Relaxed surfaces of Zr2IrInAu2 (Amm2)

Miller indices refer to the conventional cell with roughly a = 5.0 Å, b = 4.9 Å, c = 8.8 Å. A slab's termination, or an adsorbate's site, needn't be the most stable one. Unless it was free, the lattice is the bulk crystal's, which may come from another functional.

A (100) slab (6 Au, 3 In, 3 Ir and 6 Zr atoms), relaxed in LDA with the first 6 atoms held:
18
Lattice="4.9515 0 0 -2.4758 4.3775 0 0 0 27.5155" pbc="T T F"
In 2.476 0.554 12.506
Zr 0 2.077 12.506
Ir 2.476 3.409 12.506
Au 0 0.776 15.009
Zr 2.476 2.311 15.009
Au 0 3.725 15.009
In 2.476 0.535 7.133
Zr 0 2.058 7.592
Ir 2.476 3.347 7.692
Au 0 3.706 9.938
Au 0 0.734 10.043
Zr 2.476 2.249 9.964
Ir 2.476 3.555 17.398
Zr 0 2.142 17.599
In 2.476 0.639 17.734
Zr 2.476 3.396 19.91
Au 0 1.944 20.314
Au 2.476 0.487 20.448

A (010) slab (10 Au, 5 In, 5 Ir and 10 Zr atoms), relaxed in LDA:
30
Lattice="5.0062 0 0 0 8.755 0 0 0 24.9031" pbc="T T F"
In 0 3.663 6.999
Au 2.503 5.017 7.342
Zr 2.503 2.062 7.555
Zr 0 6.559 7.584
Au 2.503 7.97 7.571
Ir 0 0.954 7.783
Zr 0 2.379 9.894
Ir 0 5.388 9.947
Zr 2.503 6.463 9.902
Au 2.503 0.705 10.012
Au 2.503 3.647 9.965
In 0 8.225 10.044
Ir 0 1.007 12.452
Zr 2.503 2.112 12.452
In 0 3.814 12.452
Au 2.503 5.072 12.452
Zr 0 6.667 12.452
Au 2.503 8.002 12.452
Au 2.503 0.705 14.891
Au 2.503 3.647 14.938
In 0 8.225 14.859
Zr 0 2.379 15.009
Ir 0 5.388 14.956
Zr 2.503 6.463 15.001
Ir 0 0.954 17.12
Zr 2.503 2.062 17.348
Zr 0 6.559 17.319
Au 2.503 7.97 17.332
Au 2.503 5.017 17.561
In 0 3.663 17.904
